Relaxed crystal structures

Zn2Sn2AsP3 (C2), relaxed in r2SCANh:
{"group": "C2", "cell": {"a": 12.758, "b": 5.692, "c": 5.702, "beta": 116.55}, "sites": [["Zn", "4c", 0.1291, 0, 0.8698], ["Sn", "4c", 0.1257, 0.5118, 0.3791], ["As", "2a", 0, 0.2308, 0], ["P", "2b", 0, 0.7777, 0.5], ["P", "4c", 0.25, 0.258, 0.7676]]}

AgPS (Pnma), relaxed in r2SCANh:
{"group": "Pnma", "cell": {"a": 12.003, "b": 3.531, "c": 5.88}, "sites": [["Ag", "4c", 0.1467, 0.25, 0.0907], ["P", "4c", 0.0012, 0.25, 0.3747], ["S", "4c", 0.3433, 0.25, 0.2646]]}

MgZnSi2P4 (I-4), relaxed in r2SCANh:
{"group": "I-4", "cell": {"a": 5.524, "c": 10.41}, "sites": [["Mg", "2a", 0, 0, 0], ["Zn", "2c", 0, 0.5, 0.25], ["Si", "2b", 0, 0, 0.5], ["Si", "2d", 0, 0.5, 0.75], ["P", "8g", 0.2196, 0.2418, 0.6287]]}
